Relaxed crystal structures

Co4Pd3 (R-3m), relaxed in r2SCAN:
{"group": "R-3m", "cell": {"a": 2.643, "c": 44.216}, "sites": [["Pd", "3a", 0, 0, 0], ["Pd", "6c", 0, 0, 0.1397], ["Co", "6c", 0, 0, 0.2843], ["Co", "6c", 0, 0, 0.4247]]}

Co4Pd3 (R-3m), no spin, relaxed in r2SCAN:
{"group": "R-3m", "cell": {"a": 2.609, "c": 43.73}, "sites": [["Pd", "3a", 0, 0, 0], ["Pd", "6c", 0, 0, 0.1391], ["Co", "6c", 0, 0, 0.2841], ["Co", "6c", 0, 0, 0.4235]]}

Ca2Ga3 (Cmcm), relaxed in r2SCAN:
{"group": "Cmcm", "cell": {"a": 4.87, "b": 24.238, "c": 4.346}, "sites": [["Ca", "4c", 0, 0.4268, 0.25], ["Ca", "4c", 0, 0.261, 0.25], ["Ga", "4c", 0, 0.0239, 0.25], ["Ga", "4c", 0, 0.1255, 0.25], ["Ga", "4c", 0, 0.8285, 0.25]]}
